Relaxed structures from a DFT study of anatase TiO2 with 1 Ga for Ti and 1 P for Ti in 16 formula units; lowest arrangement found, stress-free

They can include metastable forms, forms that only their symmetry keeps from distorting, and reference structures, such as a clean host or a free molecule. Many lattices were held, and may come from another functional. Learned potentials proposed many of the starting structures, and made any amorphous part.

A crystal, started in the anatase structure (1 Ga, 32 O, 1 P and 14 Ti atoms), loosely relaxed in PBEsol with the lattice free:
48
Lattice="7.4462 -0.0002 0.0045 -0.0003 7.6014 -0.0081 0.0059 -0.01 9.6563" pbc="T T T"
Ti 3.723 7.468 0.014
Ti 0.023 7.579 0
O 7.395 1.873 0.403
O 0.055 5.688 0.448
O 3.678 5.676 0.36
O 3.751 1.894 0.574
O 3.768 3.801 1.946
O 3.773 7.495 1.92
O 7.352 0.017 2.005
O 7.363 3.743 1.991
P 3.73 2.255 2.1
Ti 7.031 1.894 2.33
Ti 7.439 5.69 2.394
Ti 3.72 5.786 2.392
O 5.14 1.913 2.778
O 1.847 5.675 2.809
O 5.592 5.662 2.839
O 2.445 1.896 2.852
O 7.448 1.867 4.1
O 0.004 5.679 4.397
O 3.725 5.69 4.391
Ti 1.98 1.856 4.847
Ti 1.86 5.662 4.833
Ti 5.593 5.666 4.831
O 3.771 1.868 5.002
Ti 5.563 1.862 5.001
O 1.813 3.765 5.203
O 5.673 3.779 5.24
O 1.809 7.577 5.214
O 5.675 7.563 5.248
O 1.7 1.865 6.787
O 1.934 5.679 6.784
O 5.516 5.679 6.814
O 5.782 1.866 6.859
Ti 1.861 3.764 7.18
Ti 5.616 3.804 7.227
Ti 5.597 7.541 7.237
Ti 1.864 7.581 7.19
O 3.729 0.056 7.635
O 3.73 3.685 7.56
O 0.018 3.894 7.647
O 0.016 7.454 7.672
O 1.874 0.036 9.226
O 1.852 3.71 9.187
O 5.614 3.786 9.191
O 5.59 7.561 9.218
Ga 3.73 3.824 9.518
Ti 0.028 3.778 9.645

A crystal, started in the anatase structure (1 Ga, 32 O, 1 P and 14 Ti atoms), relaxed in PBEsol with the lattice free:
48
Lattice="7.5993 0.004 -0.011 0.004 7.4471 0.0072 -0.0136 0.0088 9.6561" pbc="T T T"
Ti 7.582 3.639 0.069
O 3.899 1.789 0.344
O 3.784 5.482 0.343
O 0.051 1.769 0.381
O 0.176 5.493 0.383
O 3.723 3.638 1.931
O 3.936 7.35 1.9
O 7.498 7.347 1.925
O 0.107 3.634 1.982
Ti 3.846 1.76 2.337
Ti 0.024 1.715 2.39
Ti 0.049 5.526 2.426
Ti 3.828 5.495 2.371
O 1.933 1.61 2.71
O 5.73 1.858 2.741
O 5.731 5.423 2.76
O 1.937 5.681 2.799
O 0.024 1.699 4.326
O 3.846 1.713 4.309
O 3.841 5.54 4.34
O 0.031 5.548 4.356
Ti 1.95 1.884 4.632
O 1.928 3.628 4.575
Ti 5.728 1.769 4.721
Ti 5.731 5.517 4.733
Ti 1.956 5.513 4.759
O 5.709 3.642 5.167
O 5.719 7.364 5.162
O 1.951 7.332 5.432
O 5.775 1.782 6.713
O 1.903 2.221 6.75
O 1.907 4.904 6.722
O 5.772 5.507 6.735
Ti 5.652 3.643 7.131
Ti 5.742 7.375 7.179
Ga 1.939 0.216 7.255
P 1.567 3.593 7.433
O 0.014 3.584 7.649
O 0.04 7.426 7.621
O 3.856 7.445 7.6
O 3.956 3.601 7.666
O 1.915 3.584 8.975
O 5.751 7.297 9.151
O 1.951 7.452 9.18
O 5.787 3.713 9.25
Ti 3.93 3.645 9.552
Ti 0.044 7.351 9.56
Ti 3.852 7.354 9.555

A crystal, started in the anatase structure (1 Ga, 32 O, 1 P and 14 Ti atoms), relaxed in r2SCAN+rVV10 with the lattice free:
48
Lattice="7.6108 0.0042 -0.0133 0.0042 7.4471 0.0083 -0.0166 0.0104 9.6255" pbc="T T T"
Ti 7.586 3.642 0.071
O 3.908 1.791 0.334
O 3.771 5.484 0.333
O 0.04 1.77 0.372
O 0.187 5.496 0.376
O 3.716 3.639 1.928
O 7.497 7.348 1.922
O 3.961 7.351 1.897
O 0.123 3.635 1.981
Ti 3.854 1.76 2.328
Ti 0.027 1.713 2.383
Ti 0.056 5.53 2.422
Ti 3.832 5.497 2.364
O 1.937 1.595 2.7
O 5.741 1.871 2.728
O 5.741 5.412 2.746
O 1.941 5.7 2.791
O 0.027 1.7 4.318
O 3.853 1.715 4.3
O 3.847 5.54 4.334
O 0.034 5.548 4.35
O 1.933 3.628 4.548
Ti 1.957 1.883 4.622
Ti 5.74 1.77 4.704
Ti 5.742 5.517 4.714
Ti 1.962 5.512 4.754
O 5.719 3.642 5.146
O 5.729 7.364 5.135
O 1.955 7.336 5.417
O 5.787 1.78 6.699
O 1.894 2.227 6.739
O 1.902 4.894 6.715
O 5.781 5.508 6.719
Ti 5.659 3.644 7.108
Ga 1.938 0.216 7.233
Ti 5.746 7.375 7.157
P 1.548 3.59 7.412
O 0.008 3.584 7.619
O 3.969 3.598 7.635
O 0.045 7.42 7.588
O 3.852 7.441 7.564
O 1.909 3.577 8.941
O 1.947 0.023 9.148
O 5.755 7.294 9.12
O 5.788 3.729 9.236
Ti 3.921 3.649 9.516
Ti 0.044 7.353 9.523
Ti 3.852 7.357 9.519

A crystal, started in the anatase structure (1 Ga, 32 O, 1 P and 14 Ti atoms), relaxed in LDA with the lattice free:
48
Lattice="7.521 0.003 -0.0157 0.003 7.3882 0.0067 -0.0196 0.0082 9.5762" pbc="T T T"
Ti 7.509 3.609 0.053
O 3.869 1.773 0.337
O 3.746 5.439 0.337
O 0.051 1.756 0.372
O 0.182 5.448 0.379
O 3.662 3.607 1.907
O 3.899 7.291 1.885
O 7.401 7.289 1.898
O 0.108 3.604 1.965
Ti 3.8 1.745 2.317
Ti 3.781 5.453 2.348
Ti 0.018 1.706 2.366
Ti 0.044 5.481 2.4
O 1.908 1.589 2.689
O 5.667 1.857 2.714
O 5.668 5.366 2.729
O 1.912 5.638 2.769
O 0.02 1.678 4.293
O 3.803 1.697 4.274
O 0.027 5.51 4.323
O 3.798 5.497 4.303
Ti 1.925 1.849 4.604
O 1.898 3.598 4.552
Ti 5.668 1.757 4.683
Ti 1.93 5.462 4.724
Ti 5.669 5.468 4.693
O 5.648 3.611 5.122
O 5.654 7.304 5.118
O 1.927 7.286 5.378
O 5.713 1.77 6.66
O 1.884 2.194 6.692
O 1.893 4.888 6.669
O 5.705 5.459 6.679
Ti 5.584 3.612 7.078
Ti 5.679 7.313 7.111
Ga 1.916 0.212 7.191
P 1.572 3.57 7.369
O 0.04 7.366 7.549
O 3.807 7.385 7.528
O 0.02 3.563 7.579
O 3.882 3.569 7.591
O 1.892 3.555 8.913
O 1.924 0.009 9.101
O 5.688 7.233 9.07
O 5.717 3.685 9.15
Ti 3.873 3.614 9.477
Ti 0.042 7.292 9.484
Ti 3.811 7.296 9.475
